Relaxed structures from a DFT study of Ti(OMe)4 adsorbed on bare C54-TiSi2(001)

They can include metastable forms and reference structures, such as a clean host or a free molecule. Learned potentials proposed many of the starting structures, and made any amorphous part.

A slab (4 C, 12 H, 4 O, 64 Si and 33 Ti atoms), relaxed in r2SCAN+rVV10 with the first 48 atoms held:
117
Lattice="12.5473 0 0 -1.763 12.492 0 0 0 30" pbc="T T F"
Si 4.962 0.254 5
Ti 2.242 0.781 5
Si 12.07 1.307 5
Si 9.447 1.816 5
Ti 6.727 2.342 5
Si 4.008 2.869 5
Si 1.384 3.377 5
Ti 11.212 3.904 5
Si 8.493 4.43 5
Si 5.869 4.939 5
Ti 3.15 5.465 5
Si 0.43 5.992 5
Si 10.354 6.5 5
Ti 7.635 7.027 5
Si 4.915 7.553 5
Si 2.292 8.062 5
Ti -0.428 8.588 5
Si 9.4 9.115 5
Si 6.776 9.623 5
Ti 4.057 10.15 5
Si 1.337 10.676 5
Si -1.286 11.184 5
Ti 8.542 11.711 5
Si 5.822 12.238 5
Ti 0 0 7.127
Si 9.828 0.527 7.127
Si 7.204 1.035 7.127
Ti 4.485 1.562 7.127
Si 1.765 2.088 7.127
Si 11.689 2.596 7.127
Ti 8.97 3.123 7.127
Si 6.25 3.65 7.127
Si 3.627 4.158 7.127
Ti 0.907 4.684 7.127
Si 10.735 5.211 7.127
Si 8.112 5.719 7.127
Ti 5.392 6.246 7.127
Si 2.673 6.773 7.127
Si 0.049 7.281 7.127
Ti 9.877 7.808 7.127
Si 7.157 8.334 7.127
Si 4.534 8.842 7.127
Ti 1.815 9.369 7.127
Si -0.905 9.896 7.127
Si 9.019 10.404 7.127
Ti 6.299 10.931 7.127
Si 3.58 11.457 7.127
Si 0.956 11.965 7.127
Ti 11.655 6.249 9.245
Ti 8.098 9.366 9.244
Si 3.56 0.542 9.329
Si 0.913 1.056 9.25
Ti 10.758 1.562 9.345
Si 8.055 2.068 9.25
Si 5.411 2.577 9.333
Ti 2.689 3.132 9.257
Si -0.031 3.704 9.294
Si 9.878 4.193 9.253
Ti 7.193 4.685 9.331
Si 4.483 5.174 9.289
Si 1.847 5.692 9.271
Si 8.931 6.818 9.283
Si 6.303 7.307 9.259
Ti 3.603 7.808 9.327
Si 0.903 8.309 9.259
Si 10.823 8.798 9.283
Si 5.358 9.926 9.274
Si 2.723 10.442 9.289
Ti 0.012 10.93 9.329
Si 9.876 11.423 9.253
Si 7.236 11.911 9.293
Ti 4.517 12.484 9.26
Si 11.241 0.019 11.393
Ti 8.628 0.772 11.391
Si 5.901 1.236 11.419
Si 3.072 1.879 11.401
Ti 0.345 2.352 11.394
Si 10.277 3.104 11.392
Si 7.762 3.201 11.354
Si 2.111 4.429 11.367
Ti 9.366 5.521 11.382
Si 6.684 6.191 11.374
Si 4.114 6.352 11.391
Ti 1.42 6.999 11.399
Ti 5.785 8.618 11.4
Si 3.093 9.264 11.391
Si 0.522 9.425 11.373
Ti 10.387 10.094 11.382
Si 5.095 11.194 11.373
Si -0.557 12.413 11.352
Si -0.469 5.066 11.475
Si 11.257 7.444 11.455
Si 8.496 8.171 11.455
Si 7.675 10.55 11.474
Ti 4.945 3.849 11.573
Ti 2.256 11.765 11.575
O 5.01 3.561 13.49
O 2.172 12.059 13.491
Ti 4.464 1.564 13.62
H 1.119 2.486 13.847
H 7.828 0.741 13.979
H 1.235 0.785 14.384
H 7.598 2.454 14.42
H 5.611 5.303 14.418
H 1.549 10.312 14.394
C 1.567 1.807 14.609
O 2.947 1.915 14.607
C 5.077 4.376 14.647
O 5.949 1.238 14.66
C 7.322 1.426 14.693
C 2.019 11.265 14.654
H 4.065 4.612 14.988
H 3 11.08 15.1
H 5.6 3.836 15.442
H 1.396 11.797 15.379
H 1.155 2.109 15.579
H 7.718 1.204 15.69

A slab (4 C, 12 H, 4 O, 64 Si and 33 Ti atoms), relaxed in r2SCAN+rVV10 with the first 48 atoms held:
117
Lattice="12.5473 0 0 -1.763 12.492 0 0 0 30" pbc="T T F"
Si 4.962 0.254 5
Ti 2.242 0.781 5
Si 12.07 1.307 5
Si 9.447 1.816 5
Ti 6.727 2.342 5
Si 4.008 2.869 5
Si 1.384 3.377 5
Ti 11.212 3.904 5
Si 8.493 4.43 5
Si 5.869 4.939 5
Ti 3.15 5.465 5
Si 0.43 5.992 5
Si 10.354 6.5 5
Ti 7.635 7.027 5
Si 4.915 7.553 5
Si 2.292 8.062 5
Ti -0.428 8.588 5
Si 9.4 9.115 5
Si 6.776 9.623 5
Ti 4.057 10.15 5
Si 1.337 10.676 5
Si -1.286 11.184 5
Ti 8.542 11.711 5
Si 5.822 12.238 5
Ti 0 0 7.127
Si 9.828 0.527 7.127
Si 7.204 1.035 7.127
Ti 4.485 1.562 7.127
Si 1.765 2.088 7.127
Si 11.689 2.596 7.127
Ti 8.97 3.123 7.127
Si 6.25 3.65 7.127
Si 3.627 4.158 7.127
Ti 0.907 4.684 7.127
Si 10.735 5.211 7.127
Si 8.112 5.719 7.127
Ti 5.392 6.246 7.127
Si 2.673 6.773 7.127
Si 0.049 7.281 7.127
Ti 9.877 7.808 7.127
Si 7.157 8.334 7.127
Si 4.534 8.842 7.127
Ti 1.815 9.369 7.127
Si -0.905 9.896 7.127
Si 9.019 10.404 7.127
Ti 6.299 10.931 7.127
Si 3.58 11.457 7.127
Si 0.956 11.965 7.127
Si 5.308 2.703 9.171
Si 0.197 3.503 9.203
Si 9.633 4.285 9.201
Si 4.401 5.334 9.228
Si 6.318 7.289 9.246
Ti 3.576 7.841 9.247
Si 5.361 9.926 9.237
Si 9.892 11.421 9.228
Si 3.509 0.474 9.28
Ti 10.783 1.552 9.316
Si 8.19 2.039 9.291
Ti 2.748 3.088 9.341
Si 1.819 5.73 9.288
Si 8.952 6.803 9.285
Si 0.867 8.335 9.311
Si 10.823 8.794 9.273
Ti 8.089 9.372 9.281
Si 2.777 10.382 9.302
Ti 0.056 10.895 9.263
Si 7.213 11.964 9.297
Ti 6.237 0.083 9.412
Si 1.015 0.963 9.374
Ti 7.102 4.694 9.361
Ti 11.666 6.178 9.354
Si 11.123 3.769 10.826
Si 6.677 2.481 11.101
Si 11.387 0.077 11.281
Si 4.19 1.646 11.294
Ti 4.696 4.127 11.318
Si 6.571 6.152 11.35
Si 1.908 4.469 11.355
Ti 1.444 7.054 11.416
Si 11.197 7.652 11.433
Si 8.605 7.992 11.378
Ti 5.995 8.657 11.36
Ti 10.283 10.115 11.383
Si 7.654 10.786 11.406
Si 5.124 11.013 11.393
Ti 8.632 0.837 11.532
Ti 9.415 5.489 11.506
Si 3.317 9.069 11.481
Si 0.404 9.631 11.463
Ti 2.286 11.602 11.46
Si -0.385 12.082 11.518
Ti 0.412 2.263 11.594
Si 4.147 6.801 11.558
Si -0.453 5.531 12.183
Si 6.143 0.45 12.367
O 9.45 1.797 13.143
O 9.009 4.585 13.199
Ti 10.706 3.473 13.287
O -0.231 2.2 13.438
H 7.295 3.644 13.845
C 7.954 4.471 14.133
H 7.373 5.398 14.161
H 9.556 0.143 14.409
C 9.237 1.191 14.424
H 12.232 0.461 14.552
H 1.248 1.3 14.565
C 0.166 1.445 14.573
H 8.177 1.232 14.691
O 11.015 4.097 14.976
H 8.365 4.27 15.127
H 9.815 1.716 15.192
H 10.203 5.98 15.253
H -0.125 1.985 15.477
H -0.61 5.828 15.589
C 10.973 5.316 15.665
H 10.753 5.134 16.722

A slab (4 C, 12 H, 4 O, 64 Si and 33 Ti atoms), relaxed in r2SCAN+rVV10 with the first 48 atoms held:
117
Lattice="12.5473 0 0 -1.763 12.492 0 0 0 30" pbc="T T F"
Si 4.962 0.254 5
Ti 2.242 0.781 5
Si 12.07 1.307 5
Si 9.447 1.816 5
Ti 6.727 2.342 5
Si 4.008 2.869 5
Si 1.384 3.377 5
Ti 11.212 3.904 5
Si 8.493 4.43 5
Si 5.869 4.939 5
Ti 3.15 5.465 5
Si 0.43 5.992 5
Si 10.354 6.5 5
Ti 7.635 7.027 5
Si 4.915 7.553 5
Si 2.292 8.062 5
Ti -0.428 8.588 5
Si 9.4 9.115 5
Si 6.776 9.623 5
Ti 4.057 10.15 5
Si 1.337 10.676 5
Si -1.286 11.184 5
Ti 8.542 11.711 5
Si 5.822 12.238 5
Ti 0 0 7.127
Si 9.828 0.527 7.127
Si 7.204 1.035 7.127
Ti 4.485 1.562 7.127
Si 1.765 2.088 7.127
Si 11.689 2.596 7.127
Ti 8.97 3.123 7.127
Si 6.25 3.65 7.127
Si 3.627 4.158 7.127
Ti 0.907 4.684 7.127
Si 10.735 5.211 7.127
Si 8.112 5.719 7.127
Ti 5.392 6.246 7.127
Si 2.673 6.773 7.127
Si 0.049 7.281 7.127
Ti 9.877 7.808 7.127
Si 7.157 8.334 7.127
Si 4.534 8.842 7.127
Ti 1.815 9.369 7.127
Si -0.905 9.896 7.127
Si 9.019 10.404 7.127
Ti 6.299 10.931 7.127
Si 3.58 11.457 7.127
Si 0.956 11.965 7.127
Ti 8.078 9.371 9.246
Ti 4.52 12.49 9.244
Si 3.543 0.56 9.274
Si 0.911 1.07 9.286
Ti 10.746 1.561 9.332
Si 8.062 2.053 9.251
Si 5.421 2.542 9.292
Ti 2.7 3.116 9.262
Si -0.019 3.665 9.327
Si 9.883 4.178 9.254
Ti 7.179 4.686 9.345
Si 4.474 5.192 9.251
Si 1.835 5.694 9.338
Ti 11.659 6.255 9.255
Si 8.939 6.828 9.294
Si 6.299 7.317 9.253
Ti 3.614 7.807 9.333
Si 0.906 8.298 9.287
Si 10.816 8.816 9.269
Si 5.353 9.941 9.283
Si 2.726 10.43 9.259
Ti 0.027 10.93 9.325
Si 9.873 11.431 9.257
Si 7.245 11.92 9.283
Si 11.255 0.051 11.37
Ti 8.574 0.726 11.381
Si 3.283 1.832 11.377
Si 10.176 3.045 11.361
Si 7.665 3.14 11.39
Ti 5.055 3.896 11.388
Si 2.331 4.345 11.441
Si -0.511 5.002 11.396
Ti 9.312 5.476 11.393
Si 6.696 6.23 11.393
Si 4.181 6.321 11.358
Si 11.084 7.555 11.36
Ti 5.787 8.646 11.383
Si 3.104 9.315 11.375
Si 0.54 9.478 11.391
Ti 10.392 10.121 11.398
Ti 2.207 11.743 11.4
Si -0.484 12.385 11.389
Si 5.86 1.182 11.472
Si 8.501 8.186 11.476
Si 7.682 10.567 11.457
Si 4.919 11.296 11.455
Ti 0.437 2.388 11.569
Ti 1.36 6.974 11.57
O 0.343 2.691 13.487
O 1.418 6.686 13.482
Ti 0.857 4.682 13.636
H 9.994 4.895 13.79
H 4.212 3.885 14.105
H 12.284 0.932 14.374
H 3.958 5.616 14.446
H 2.066 8.404 14.421
H 10.4 6.492 14.49
C -0.255 2.007 14.576
O -0.659 5.075 14.595
C 10.544 5.411 14.609
C 1.483 7.504 14.637
H 11.265 2.358 14.718
O 2.315 4.398 14.716
C 3.687 4.6 14.768
H 0.472 7.793 14.942
H 0.318 2.204 15.486
H 10.073 5.095 15.547
H 1.951 6.947 15.453
H 4.06 4.441 15.786

A slab (4 C, 12 H, 4 O, 64 Si and 33 Ti atoms), relaxed in r2SCAN+rVV10 with the first 48 atoms held:
117
Lattice="12.5473 0 0 -1.763 12.492 0 0 0 30" pbc="T T F"
Si 4.962 0.254 5
Ti 2.242 0.781 5
Si 12.07 1.307 5
Si 9.447 1.816 5
Ti 6.727 2.342 5
Si 4.008 2.869 5
Si 1.384 3.377 5
Ti 11.212 3.904 5
Si 8.493 4.43 5
Si 5.869 4.939 5
Ti 3.15 5.465 5
Si 0.43 5.992 5
Si 10.354 6.5 5
Ti 7.635 7.027 5
Si 4.915 7.553 5
Si 2.292 8.062 5
Ti -0.428 8.588 5
Si 9.4 9.115 5
Si 6.776 9.623 5
Ti 4.057 10.15 5
Si 1.337 10.676 5
Si -1.286 11.184 5
Ti 8.542 11.711 5
Si 5.822 12.238 5
Ti 0 0 7.127
Si 9.828 0.527 7.127
Si 7.204 1.035 7.127
Ti 4.485 1.562 7.127
Si 1.765 2.088 7.127
Si 11.689 2.596 7.127
Ti 8.97 3.123 7.127
Si 6.25 3.65 7.127
Si 3.627 4.158 7.127
Ti 0.907 4.684 7.127
Si 10.735 5.211 7.127
Si 8.112 5.719 7.127
Ti 5.392 6.246 7.127
Si 2.673 6.773 7.127
Si 0.049 7.281 7.127
Ti 9.877 7.808 7.127
Si 7.157 8.334 7.127
Si 4.534 8.842 7.127
Ti 1.815 9.369 7.127
Si -0.905 9.896 7.127
Si 9.019 10.404 7.127
Ti 6.299 10.931 7.127
Si 3.58 11.457 7.127
Si 0.956 11.965 7.127
Ti 6.273 0.001 9.245
Si 3.548 0.529 9.256
Si 0.907 1.057 9.318
Ti 10.758 1.572 9.289
Si 8.048 2.071 9.26
Si 5.428 2.549 9.276
Ti 2.715 3.122 9.291
Si -0.024 3.668 9.332
Si 9.896 4.166 9.259
Ti 7.168 4.682 9.331
Si 4.468 5.198 9.257
Si 1.837 5.707 9.276
Ti -0.881 6.246 9.257
Si 8.947 6.785 9.275
Si 6.316 7.294 9.258
Ti 3.616 7.81 9.332
Si 0.888 8.327 9.259
Si 10.807 8.824 9.332
Ti 8.068 9.37 9.293
Si 5.356 9.944 9.276
Si 2.735 10.423 9.26
Ti 0.025 10.921 9.289
Si 9.877 11.435 9.318
Si 7.235 11.964 9.255
Si 10.237 2.991 11.342
Si 0.547 9.502 11.343
Si 11.188 0.204 11.382
Ti 8.514 0.76 11.425
Si 5.848 1.237 11.436
Si 3.266 1.731 11.351
Si 7.678 3.221 11.382
Ti 4.99 3.869 11.365
Si 2.165 4.51 11.383
Ti 9.389 5.46 11.406
Si 6.662 6.168 11.398
Si 4.122 6.323 11.397
Ti 1.395 7.032 11.405
Si 8.619 7.98 11.382
Ti 5.792 8.623 11.364
Si 3.106 9.273 11.382
Si 7.514 10.764 11.352
Si 4.933 11.256 11.437
Ti 2.268 11.734 11.425
Si -0.407 12.288 11.383
Si -0.466 5.043 11.467
Si 11.25 7.449 11.467
Ti 0.413 2.316 11.593
Ti 10.37 10.175 11.592
O 0.419 2.038 13.505
O 10.363 10.453 13.504
Ti 12.542 -0.001 13.585
H 9.227 0.995 13.734
H 1.562 11.536 13.748
H 3.295 0.754 14.289
H 7.452 11.781 14.29
H 0.858 3.831 14.425
H 9.959 8.649 14.421
C 9.612 0.288 14.514
C 1.159 12.239 14.522
O 10.991 0.308 14.558
O -0.219 12.187 14.563
C 0.526 2.82 14.679
C 10.236 9.675 14.679
H 12.098 2.867 15.173
H -1.359 9.675 15.217
H 9.467 10.113 15.323
H 1.245 2.356 15.36
H 9.18 0.635 15.461
H 1.596 11.911 15.473

A slab (4 C, 12 H, 4 O, 64 Si and 33 Ti atoms), relaxed in r2SCAN+rVV10 with the first 48 atoms held:
117
Lattice="12.5473 0 0 -1.763 12.492 0 0 0 30" pbc="T T F"
Si 4.962 0.254 5
Ti 2.242 0.781 5
Si 12.07 1.307 5
Si 9.447 1.816 5
Ti 6.727 2.342 5
Si 4.008 2.869 5
Si 1.384 3.377 5
Ti 11.212 3.904 5
Si 8.493 4.43 5
Si 5.869 4.939 5
Ti 3.15 5.465 5
Si 0.43 5.992 5
Si 10.354 6.5 5
Ti 7.635 7.027 5
Si 4.915 7.553 5
Si 2.292 8.062 5
Ti -0.428 8.588 5
Si 9.4 9.115 5
Si 6.776 9.623 5
Ti 4.057 10.15 5
Si 1.337 10.676 5
Si -1.286 11.184 5
Ti 8.542 11.711 5
Si 5.822 12.238 5
Ti 0 0 7.127
Si 9.828 0.527 7.127
Si 7.204 1.035 7.127
Ti 4.485 1.562 7.127
Si 1.765 2.088 7.127
Si 11.689 2.596 7.127
Ti 8.97 3.123 7.127
Si 6.25 3.65 7.127
Si 3.627 4.158 7.127
Ti 0.907 4.684 7.127
Si 10.735 5.211 7.127
Si 8.112 5.719 7.127
Ti 5.392 6.246 7.127
Si 2.673 6.773 7.127
Si 0.049 7.281 7.127
Ti 9.877 7.808 7.127
Si 7.157 8.334 7.127
Si 4.534 8.842 7.127
Ti 1.815 9.369 7.127
Si -0.905 9.896 7.127
Si 9.019 10.404 7.127
Ti 6.299 10.931 7.127
Si 3.58 11.457 7.127
Si 0.956 11.965 7.127
Si 1.004 0.912 9.235
Si 8.305 1.94 9.194
Si 5.167 2.765 9.185
Si 0.085 3.549 9.176
Si 6.289 7.326 9.222
Si 10.815 8.821 9.234
Ti 0.055 10.898 9.245
Si 9.863 11.454 9.247
Ti 6.282 0.04 9.329
Si 3.589 0.507 9.297
Si 9.76 4.204 9.292
Si 1.883 5.768 9.286
Si 8.968 6.788 9.294
Ti 3.577 7.838 9.262
Si 0.858 8.361 9.306
Ti 8.085 9.376 9.283
Si 5.348 9.939 9.273
Si 2.776 10.394 9.298
Si 7.239 11.931 9.277
Ti 10.836 1.554 9.357
Ti 2.641 3.148 9.355
Ti 7.163 4.691 9.353
Si 4.374 5.295 9.365
Ti -0.847 6.171 9.409
Si 6.739 2.398 10.797
Si 11.26 3.778 11.107
Ti 0.669 2.136 11.32
Si 1.228 4.604 11.313
Si 6.577 6.206 11.281
Si 11.334 0.093 11.357
Si 3.488 1.76 11.39
Si 11.084 7.748 11.387
Si 8.552 7.982 11.409
Ti 5.914 8.639 11.384
Ti 10.196 10.099 11.363
Si 7.571 10.764 11.39
Ti 2.21 11.65 11.419
Ti 8.523 0.77 11.466
Ti 9.351 5.468 11.514
Si 4.035 6.673 11.533
Ti 1.355 7.148 11.458
Si 3.269 9.095 11.47
Si 0.307 9.691 11.496
Si 4.984 11.114 11.488
Si -0.507 11.985 11.513
Ti 4.968 3.997 11.556
Si 5.791 0.669 12.184
Si -0.728 5.817 12.363
Ti 7.248 2.999 13.053
O 8.785 1.68 13.222
O 8.539 4.535 13.172
O 5.624 4.112 13.427
O 6.096 1.414 13.787
H 10.544 2.503 13.927
H 10.34 0.758 14.218
C 9.822 1.72 14.186
H 5.62 5.914 14.437
C 8.781 4.916 14.518
H 4.167 4.915 14.645
C 5.255 4.887 14.552
H 7.375 0.03 14.681
H 9.851 4.877 14.741
H 8.41 5.928 14.701
C 6.439 0.556 14.881
H 3.877 12.319 15.03
H 9.411 1.93 15.181
H 8.259 4.235 15.212
H 5.676 4.452 15.465
H 6.539 1.173 15.776

A slab (64 Si and 32 Ti atoms), relaxed in r2SCAN+rVV10 with the first 48 atoms held:
96
Lattice="12.5473 0 0 -1.763 12.492 0 0 0 23" pbc="T T F"
Si 4.962 0.254 5
Ti 2.242 0.781 5
Si 12.07 1.307 5
Si 9.447 1.816 5
Ti 6.727 2.342 5
Si 4.008 2.869 5
Si 1.384 3.377 5
Ti 11.212 3.904 5
Si 8.493 4.43 5
Si 5.869 4.939 5
Ti 3.15 5.465 5
Si 0.43 5.992 5
Si 10.354 6.5 5
Ti 7.635 7.027 5
Si 4.915 7.553 5
Si 2.292 8.062 5
Ti -0.428 8.588 5
Si 9.4 9.115 5
Si 6.776 9.623 5
Ti 4.057 10.15 5
Si 1.337 10.676 5
Si -1.286 11.184 5
Ti 8.542 11.711 5
Si 5.822 12.238 5
Ti 0 0 7.127
Si 9.828 0.527 7.127
Si 7.204 1.035 7.127
Ti 4.485 1.562 7.127
Si 1.765 2.088 7.127
Si 11.689 2.596 7.127
Ti 8.97 3.123 7.127
Si 6.25 3.65 7.127
Si 3.627 4.158 7.127
Ti 0.907 4.684 7.127
Si 10.735 5.211 7.127
Si 8.112 5.719 7.127
Ti 5.392 6.246 7.127
Si 2.673 6.773 7.127
Si 0.049 7.281 7.127
Ti 9.877 7.808 7.127
Si 7.157 8.334 7.127
Si 4.534 8.842 7.127
Ti 1.815 9.369 7.127
Si -0.905 9.896 7.127
Si 9.019 10.404 7.127
Ti 6.299 10.931 7.127
Si 3.58 11.457 7.127
Si 0.956 11.965 7.127
Si 5.274 2.669 9.211
Si 0.12 3.578 9.21
Ti 3.574 7.831 9.246
Si 10.81 8.845 9.242
Ti 8.088 9.37 9.238
Si 5.366 9.893 9.243
Ti 0.055 10.906 9.245
Si 3.584 0.468 9.286
Si 0.981 0.934 9.27
Ti 10.781 1.567 9.346
Si 8.186 2.037 9.28
Si 9.751 4.211 9.279
Ti 7.157 4.681 9.345
Si 4.411 5.31 9.27
Si 1.81 5.777 9.286
Si 8.942 6.821 9.265
Si 6.313 7.269 9.258
Si 0.849 8.362 9.295
Si 2.781 10.375 9.294
Si 9.863 11.47 9.257
Si 7.235 11.918 9.265
Ti 6.298 0.02 9.368
Ti 2.696 3.122 9.362
Ti 11.642 6.225 9.369
Si 6.719 2.517 11.079
Si 11.222 3.738 11.076
Si 11.304 0.146 11.372
Ti 8.473 0.635 11.383
Si 3.545 1.642 11.4
Ti 0.708 2.237 11.37
Ti 4.672 4.006 11.37
Si 1.817 4.598 11.399
Ti 9.465 5.613 11.384
Si 6.632 6.099 11.373
Ti 1.392 7.147 11.426
Si 11.124 7.774 11.392
Si 8.561 8.085 11.378
Ti 5.933 8.581 11.387
Ti 10.247 10.161 11.387
Si 7.618 10.657 11.377
Si 5.055 10.969 11.394
Ti 2.241 11.588 11.426
Si -0.451 12.101 11.449
Si 4.088 6.644 11.455
Si 3.304 9.034 11.48
Si 0.329 9.706 11.481
Si 5.971 0.5 12.149
Si -0.584 5.753 12.156

A slab (4 C, 12 H, 4 O, 64 Si and 33 Ti atoms), relaxed in rev-vdW-DF2 with the first 48 atoms held:
117
Lattice="12.6175 0 0 -1.7729 12.5619 0 0 0 30.168" pbc="T T F"
Si 4.99 0.255 5.028
Ti 2.255 0.785 5.028
Si 12.138 1.314 5.028
Si 9.5 1.826 5.028
Ti 6.765 2.355 5.028
Si 4.03 2.885 5.028
Si 1.392 3.396 5.028
Ti 11.275 3.926 5.028
Si 8.541 4.455 5.028
Si 5.902 4.967 5.028
Ti 3.168 5.496 5.028
Si 0.432 6.026 5.028
Si 10.412 6.536 5.028
Ti 7.678 7.066 5.028
Si 4.942 7.595 5.028
Si 2.305 8.107 5.028
Ti -0.43 8.636 5.028
Si 9.453 9.166 5.028
Si 6.814 9.677 5.028
Ti 4.08 10.207 5.028
Si 1.344 10.736 5.028
Si -1.293 11.247 5.028
Ti 8.59 11.777 5.028
Si 5.855 12.306 5.028
Ti 0 0 7.167
Si 9.883 0.53 7.167
Si 7.244 1.041 7.167
Ti 4.51 1.571 7.167
Si 1.775 2.1 7.167
Si 11.755 2.611 7.167
Ti 9.02 3.141 7.167
Si 6.285 3.67 7.167
Si 3.647 4.181 7.167
Ti 0.912 4.71 7.167
Si 10.795 5.24 7.167
Si 8.157 5.751 7.167
Ti 5.422 6.281 7.167
Si 2.688 6.811 7.167
Si 0.049 7.322 7.167
Ti 9.932 7.852 7.167
Si 7.197 8.381 7.167
Si 4.559 8.892 7.167
Ti 1.825 9.421 7.167
Si -0.91 9.951 7.167
Si 9.069 10.462 7.167
Ti 6.334 10.992 7.167
Si 3.6 11.521 7.167
Si 0.961 12.032 7.167
Si 9.679 4.327 9.247
Si 0.977 1.004 9.34
Si 8.253 2.029 9.335
Si 5.324 2.665 9.263
Si 0.184 3.564 9.265
Si 4.443 5.337 9.297
Si 1.822 5.754 9.328
Si 6.351 7.333 9.306
Ti 3.604 7.878 9.296
Si 0.896 8.35 9.325
Si 10.885 8.843 9.324
Ti 8.143 9.422 9.302
Si 5.393 9.976 9.302
Si 2.792 10.441 9.35
Si 9.961 11.495 9.283
Ti 6.314 0.029 9.415
Si 3.592 0.517 9.36
Ti 10.841 1.561 9.359
Ti 2.751 3.116 9.361
Ti 7.153 4.732 9.387
Ti 11.724 6.218 9.406
Si 8.993 6.876 9.362
Ti 0.059 10.964 9.356
Si 7.273 11.988 9.367
Si 11.151 3.783 10.892
Si 6.77 2.539 11.142
Si 11.413 0.099 11.35
Ti 4.72 4.066 11.395
Si 1.945 4.468 11.41
Si 6.59 6.146 11.413
Ti 5.958 8.67 11.44
Ti 10.445 10.213 11.426
Si 3.457 1.705 11.499
Si 4.124 6.713 11.543
Ti 1.443 7.055 11.462
Si 11.22 7.689 11.513
Si 8.619 8.174 11.495
Si 3.253 9.125 11.521
Si 0.549 9.534 11.46
Si 7.786 10.706 11.516
Si 5.277 11.128 11.468
Ti 2.25 11.691 11.488
Si -0.408 12.392 11.459
Ti 8.692 0.806 11.58
Ti 0.435 2.295 11.626
Ti 9.429 5.54 11.568
Si 6.037 0.526 12.22
Si -0.485 5.557 12.261
O 9.478 1.789 13.204
Ti 10.725 3.501 13.35
O 9.016 4.62 13.258
O -0.25 2.247 13.473
H 7.246 3.76 13.908
C 7.956 4.555 14.201
H 7.419 5.518 14.237
H 9.476 0.161 14.527
C 9.166 1.22 14.49
H 12.248 0.505 14.602
H 1.228 1.312 14.596
C 0.141 1.484 14.612
H 8.082 1.278 14.682
O 11.041 4.132 15.041
H 8.361 4.325 15.201
H 9.698 1.765 15.288
H 10.281 6.027 15.435
H -0.132 2.037 15.525
H -0.568 5.84 15.621
C 11.078 5.335 15.765
H 10.943 5.127 16.841

A slab (4 C, 12 H, 4 O, 64 Si and 33 Ti atoms), relaxed in vdW-DF2 with the first 48 atoms held:
117
Lattice="12.8861 0 0 -1.8106 12.8293 0 0 0 30.81" pbc="T T F"
Si 5.096 0.261 5.135
Ti 2.303 0.802 5.135
Si 12.396 1.342 5.135
Si 9.702 1.865 5.135
Ti 6.909 2.405 5.135
Si 4.116 2.946 5.135
Si 1.421 3.468 5.135
Ti 11.515 4.009 5.135
Si 8.722 4.55 5.135
Si 6.028 5.072 5.135
Ti 3.235 5.613 5.135
Si 0.442 6.154 5.135
Si 10.634 6.676 5.135
Ti 7.841 7.217 5.135
Si 5.048 7.757 5.135
Si 2.354 8.28 5.135
Ti -0.44 8.82 5.135
Si 9.654 9.361 5.135
Si 6.959 9.883 5.135
Ti 4.166 10.424 5.135
Si 1.373 10.964 5.135
Si -1.321 11.486 5.135
Ti 8.773 12.027 5.135
Si 5.979 12.568 5.135
Ti 0 0 7.319
Si 10.093 0.541 7.319
Si 7.399 1.063 7.319
Ti 4.606 1.604 7.319
Si 1.813 2.144 7.319
Si 12.005 2.666 7.319
Ti 9.212 3.207 7.319
Si 6.419 3.749 7.319
Si 3.725 4.27 7.319
Ti 0.931 4.811 7.319
Si 11.025 5.352 7.319
Si 8.331 5.873 7.319
Ti 5.538 6.415 7.319
Si 2.745 6.956 7.319
Si 0.05 7.478 7.319
Ti 10.144 8.019 7.319
Si 7.35 8.559 7.319
Si 4.656 9.081 7.319
Ti 1.864 9.622 7.319
Si -0.929 10.163 7.319
Si 9.262 10.685 7.319
Ti 6.469 11.226 7.319
Si 3.677 11.766 7.319
Si 0.982 12.288 7.319
Si 5.441 2.773 9.414
Si 0.181 3.622 9.442
Si 4.521 5.431 9.368
Si 3.609 0.524 9.546
Ti 11.041 1.628 9.516
Si 8.403 2.103 9.548
Ti 2.822 3.138 9.508
Si 9.87 4.364 9.475
Si 1.857 5.802 9.532
Si 9.208 7.009 9.491
Si 6.444 7.486 9.485
Ti 3.693 8.031 9.541
Ti 8.272 9.67 9.531
Si 5.485 10.243 9.463
Si 10.151 11.779 9.464
Si 7.353 12.308 9.545
Ti 6.388 0.099 9.621
Si 1.071 1.003 9.578
Ti 7.278 4.849 9.569
Ti 11.96 6.38 9.605
Si 0.898 8.495 9.594
Si 11.188 9.003 9.582
Si 2.832 10.616 9.567
Ti 0.038 11.209 9.58
Si 11.491 4.062 11.121
Si 6.805 2.562 11.386
Si 11.567 0.144 11.531
Ti 4.716 4.31 11.53
Si 6.655 6.333 11.615
Si 8.693 8.125 11.633
Ti 6.177 8.962 11.566
Ti 10.541 10.458 11.616
Si 4.282 1.741 11.668
Si 2.054 4.389 11.671
Ti 9.575 5.647 11.739
Ti 1.754 7.026 11.691
Si 7.8 11.22 11.713
Si 5.173 11.319 11.675
Ti 2.32 11.949 11.699
Ti 8.851 0.926 11.816
Ti 0.364 2.365 11.822
Si 11.102 7.936 11.909
Si 3.318 9.36 11.858
Si -0.583 12.713 11.857
Si 0.194 10.541 12.234
Si 4.364 7.231 12.273
Si -0.591 6.028 12.526
Si 6.318 0.462 12.732
O 9.697 1.909 13.483
O 9.149 4.716 13.461
Ti 10.914 3.647 13.592
O -0.258 2.459 13.734
H 7.462 3.745 14.205
C 8.084 4.615 14.434
H 7.47 5.518 14.405
H 10.429 0.353 14.705
C 9.691 1.161 14.745
H 8.699 0.736 14.915
C 0.346 1.905 14.933
H 1.43 2.027 14.885
H 0.111 0.839 15.004
O 11.196 4.275 15.324
H 8.516 4.497 15.431
H 9.937 1.831 15.572
H 10.39 6.162 15.726
H -0.047 2.437 15.801
H -0.741 6.007 15.963
C 11.185 5.492 16.073
H 11.021 5.26 17.13
